Relaxed structures: P4/nmm BaHfN2(001) on Fd-3m Ge(110)

4 cells of BaHfN2(001) on 3 of Ge(110), with [100] along [1-10]; the film is strained by +2.9% and −3.0% in the plane and +0.3% along its normal. The learned potential PET-MAD placed the film on the substrate, for up to three pairs of terminations. DFT then relaxed up to 6 Å on each side of the interface, with the rest of the substrate held and the rest of the film rigid, and the same atoms of each slab alone.

The interface (24 Ba, 66 Ge, 6 H, 24 Hf and 48 N atoms), relaxed in r2SCAN+rVV10:
168
Lattice="4.0008 0 0 0 16.974 0 0 0 60.48" pbc="T T F"
H 0.011 1.942 6.577
H 2.002 5.136 6.573
H 0.011 7.6 6.577
H 2.002 10.793 6.573
H 0.011 13.258 6.577
H 2.002 16.451 6.573
Ge 0.004 2.852 7.819
Ge 2.004 4.229 7.818
Ge 0.004 8.509 7.819
Ge 2.004 9.887 7.818
Ge 0.004 14.168 7.819
Ge 2.004 15.545 7.818
Ge 2.004 0.001 9.79
Ge 0.004 1.418 9.79
Ge 2.004 5.659 9.79
Ge 0.004 7.076 9.79
Ge 2.004 11.317 9.79
Ge 0.004 12.734 9.79
Ge 0.002 2.829 11.792
Ge 2.003 4.246 11.792
Ge 0.002 8.487 11.792
Ge 2.003 9.904 11.792
Ge 0.002 14.145 11.792
Ge 2.003 15.562 11.792
Ge 2 0 13.793
Ge 0 1.415 13.793
Ge 2 5.658 13.793
Ge 0 7.072 13.793
Ge 2 11.316 13.793
Ge 0 12.73 13.793
Ge 0 2.829 15.793
Ge 2 4.244 15.793
Ge 0 8.487 15.793
Ge 2 9.902 15.793
Ge 0 14.145 15.793
Ge 2 15.559 15.793
Ge 2 0 17.794
Ge 0 1.415 17.794
Ge 2 5.658 17.794
Ge 0 7.072 17.794
Ge 2 11.316 17.794
Ge 0 12.73 17.794
Ge 0 2.829 19.794
Ge 2 4.244 19.794
Ge 0 8.487 19.794
Ge 2 9.902 19.794
Ge 0 14.145 19.794
Ge 2 15.559 19.794
Ge 2 0 21.794
Ge 0 1.415 21.794
Ge 2 5.658 21.794
Ge 0 7.072 21.794
Ge 2 11.316 21.794
Ge 0 12.73 21.794
Ge 1.989 4.186 23.797
Ge 0.11 8.539 23.782
Ge 2.131 9.975 23.837
Ge 0.077 14.163 23.771
Ge 2.058 15.566 23.796
Ge 3.98 2.73 23.89
Ge 2.055 5.695 25.715
Ge 0.061 7.128 25.763
Ge 2.319 11.528 25.836
Ge 3.922 1.155 25.938
Ge 0.372 12.996 25.909
Ge 1.906 16.655 26.011
Ge 2.161 9.583 27.242
Ge 3.974 3.171 27.276
Ge 1.369 14.637 27.647
Ge 1.981 4.478 27.854
Ge 0.144 8.366 27.952
Ge 3.615 13.679 29.181
Ba 1.769 11.162 30.543
Ba 2.048 7.208 30.622
Ba 1.806 16.374 30.588
Ba 1.909 3.341 30.899
N 3.737 14.113 30.958
N 3.853 1.175 31.178
N 3.799 9.6 31.182
N 3.929 5.37 31.252
Hf 3.84 13.91 32.993
Hf 3.872 1.149 33.136
Hf 3.858 9.616 33.136
Hf 3.901 5.402 33.192
N 3.884 3.257 33.743
N 3.87 11.811 33.659
N 3.874 15.972 33.706
N 3.876 7.528 33.772
N 1.865 13.896 33.833
N 1.877 1.13 33.964
N 1.891 5.392 34.014
N 1.868 9.67 33.97
Hf 1.883 3.268 34.549
Hf 1.878 7.526 34.546
Hf 1.868 11.783 34.504
Hf 1.871 15.992 34.52
N 1.876 3.278 36.509
N 1.876 7.521 36.509
N 1.876 11.765 36.509
N 1.876 16.008 36.509
Ba 3.876 1.156 36.732
Ba 3.876 5.399 36.732
Ba 3.876 9.643 36.732
Ba 3.876 13.886 36.732
Ba 1.875 3.277 39.267
Ba 1.875 7.521 39.267
Ba 1.875 11.764 39.267
Ba 1.875 16.008 39.267
N 3.876 1.156 39.491
N 3.876 5.399 39.491
N 3.876 9.643 39.491
N 3.876 13.886 39.491
Hf 3.877 1.156 41.473
Hf 3.877 5.399 41.473
Hf 3.877 9.643 41.473
Hf 3.877 13.886 41.473
N 3.877 3.278 42.071
N 3.877 7.521 42.071
N 3.877 11.765 42.071
N 3.877 16.009 42.071
N 1.876 1.156 42.308
N 1.876 5.4 42.308
N 1.876 9.643 42.308
N 1.876 13.887 42.308
Hf 1.876 3.278 42.905
Hf 1.876 7.521 42.905
Hf 1.876 11.765 42.905
Hf 1.876 16.008 42.905
N 1.876 3.278 44.887
N 1.876 7.521 44.887
N 1.876 11.765 44.887
N 1.876 16.008 44.887
Ba 3.876 1.156 45.111
Ba 3.876 5.399 45.111
Ba 3.876 9.643 45.111
Ba 3.876 13.886 45.111
Ba 1.875 3.277 47.646
Ba 1.875 7.521 47.646
Ba 1.875 11.764 47.646
Ba 1.875 16.008 47.646
N 3.876 1.156 47.87
N 3.876 5.399 47.87
N 3.876 9.643 47.87
N 3.876 13.886 47.87
Hf 3.877 1.155 49.846
Hf 3.877 5.399 49.846
Hf 3.877 9.643 49.846
Hf 3.877 13.886 49.846
N 3.879 3.277 50.419
N 3.879 7.52 50.419
N 3.879 11.764 50.419
N 3.879 16.007 50.419
N 1.875 1.155 50.693
N 1.875 5.399 50.693
N 1.875 9.642 50.693
N 1.875 13.886 50.693
Hf 1.877 3.277 51.276
Hf 1.877 7.52 51.276
Hf 1.877 11.764 51.276
Hf 1.877 16.007 51.276
N 1.876 3.274 53.237
N 1.876 7.518 53.237
N 1.876 11.761 53.237
N 1.876 16.005 53.237
Ba 3.882 1.153 53.575
Ba 3.882 5.396 53.575
Ba 3.882 9.64 53.575
Ba 3.882 13.883 53.575

The strained slab of P4/nmm BaHfN2(001) alone (24 Ba, 24 Hf and 48 N atoms), relaxed in r2SCAN+rVV10:
96
Lattice="4.0008 0 0 0 16.974 0 0 0 35.84" pbc="T T F"
Ba 1.988 3.366 6.597
Ba 1.996 7.609 6.597
Ba 1.989 11.853 6.597
Ba 1.985 16.097 6.596
N 0.003 1.226 6.883
N 0 5.47 6.883
N 0.001 9.714 6.883
N 0.003 13.957 6.883
Hf 3.998 1.233 8.845
Hf 3.998 5.477 8.845
Hf 3.998 9.72 8.845
Hf 3.998 13.964 8.845
N 3.998 3.355 9.437
N 3.998 7.598 9.437
N 3.998 11.842 9.437
N 3.998 16.085 9.437
N 1.997 1.233 9.685
N 1.998 5.476 9.685
N 1.998 9.72 9.685
N 1.997 13.963 9.685
Hf 1.997 3.355 10.273
Hf 1.997 7.598 10.274
Hf 1.998 11.842 10.274
Hf 1.998 16.085 10.274
N 1.996 3.356 12.247
N 1.996 7.599 12.247
N 1.996 11.843 12.247
N 1.996 16.086 12.247
Ba 3.997 1.234 12.471
Ba 3.997 5.477 12.471
Ba 3.997 9.721 12.471
Ba 3.997 13.964 12.471
Ba 1.996 3.355 15.006
Ba 1.996 7.599 15.006
Ba 1.996 11.842 15.006
Ba 1.996 16.086 15.006
N 3.997 1.234 15.229
N 3.997 5.478 15.229
N 3.997 9.721 15.229
N 3.997 13.964 15.229
Hf 3.997 1.234 17.211
Hf 3.997 5.478 17.211
Hf 3.997 9.721 17.211
Hf 3.997 13.964 17.211
N 3.997 3.356 17.809
N 3.997 7.599 17.809
N 3.997 11.843 17.809
N 3.997 16.087 17.809
N 1.997 1.234 18.046
N 1.997 5.478 18.046
N 1.997 9.721 18.046
N 1.997 13.965 18.046
Hf 1.997 3.356 18.644
Hf 1.997 7.599 18.644
Hf 1.997 11.843 18.644
Hf 1.997 16.086 18.644
N 1.996 3.356 20.626
N 1.996 7.599 20.626
N 1.996 11.843 20.626
N 1.996 16.086 20.626
Ba 3.997 1.234 20.849
Ba 3.997 5.477 20.849
Ba 3.997 9.721 20.849
Ba 3.997 13.964 20.849
Ba 1.996 3.355 23.384
Ba 1.996 7.599 23.384
Ba 1.996 11.842 23.384
Ba 1.996 16.086 23.384
N 3.997 1.234 23.608
N 3.997 5.478 23.608
N 3.997 9.721 23.608
N 3.997 13.964 23.608
Hf 3.997 1.234 25.585
Hf 3.997 5.477 25.585
Hf 3.997 9.72 25.585
Hf 3.997 13.964 25.585
N 3.999 3.355 26.157
N 3.999 7.598 26.157
N 3.999 11.842 26.157
N 3.999 16.085 26.157
N 1.996 1.233 26.431
N 1.996 5.477 26.431
N 1.996 9.72 26.431
N 1.996 13.964 26.431
Hf 1.998 3.355 27.014
Hf 1.998 7.598 27.014
Hf 1.998 11.842 27.014
Hf 1.998 16.085 27.014
N 1.996 3.352 28.976
N 1.996 7.596 28.976
N 1.996 11.839 28.976
N 1.996 16.083 28.976
Ba 0.002 1.231 29.313
Ba 0.002 5.474 29.313
Ba 0.002 9.718 29.313
Ba 0.002 13.961 29.313
